Relaxed structures: Fm-3m RbCl(100) on Fm-3m PbTe(100)

1 cell of RbCl(100) on 1 of PbTe(100), with [01-1] along [011]; the film is strained by −0.7% and −0.7% in the plane and +0.4% along its normal. The learned potential PET-MAD placed the film on the substrate, for up to three pairs of terminations. DFT then relaxed up to 6 Å on each side of the interface, with the rest of the substrate held and the rest of the film rigid, and the same atoms of each slab alone.

The interface (6 Cl, 7 Pb, 6 Rb and 7 Te atoms), relaxed in r2SCAN+rVV10:
26
Lattice="4.6017 0 0 0 4.6017 0 0 0 53.76" pbc="T T F"
Te 2.296 2.303 7.199
Pb 4.596 0.011 7.348
Pb 2.304 2.302 10.321
Te 0 4.597 10.42
Pb 0 0 13.713
Te 2.301 2.301 13.713
Te 0 0 16.967
Pb 2.301 2.301 16.967
Pb 0 0 20.221
Te 2.301 2.301 20.221
Pb 2.311 2.295 23.513
Te 0.006 4.592 23.518
Pb 0.021 4.598 26.648
Te 2.308 2.292 26.653
Cl 0.051 0.005 30.079
Rb 2.353 2.306 30.19
Rb 0.073 4.601 33.393
Cl 2.374 2.3 33.453
Cl 0.091 0.005 36.701
Rb 2.392 2.306 36.701
Rb 0.091 0.005 39.991
Cl 2.392 2.306 39.991
Cl 0.095 0.013 43.292
Rb 2.399 2.313 43.281
Rb 0.088 0.009 46.545
Cl 2.387 2.311 46.546

The strained slab of Fm-3m RbCl(100) alone (6 Cl and 6 Rb atoms), relaxed in r2SCAN+rVV10:
12
Lattice="4.6017 0 0 0 4.6017 0 0 0 30.24" pbc="T T F"
Rb 2.399 2.286 6.927
Cl 0.096 4.589 6.922
Cl 2.403 2.302 10.176
Rb 0.101 4.599 10.174
Cl 0.1 0.007 13.474
Rb 2.401 2.308 13.474
Rb 0.1 0.007 16.764
Cl 2.401 2.308 16.764
Cl 0.105 0.015 20.065
Rb 2.409 2.315 20.054
Rb 0.097 0.011 23.318
Cl 2.396 2.313 23.318
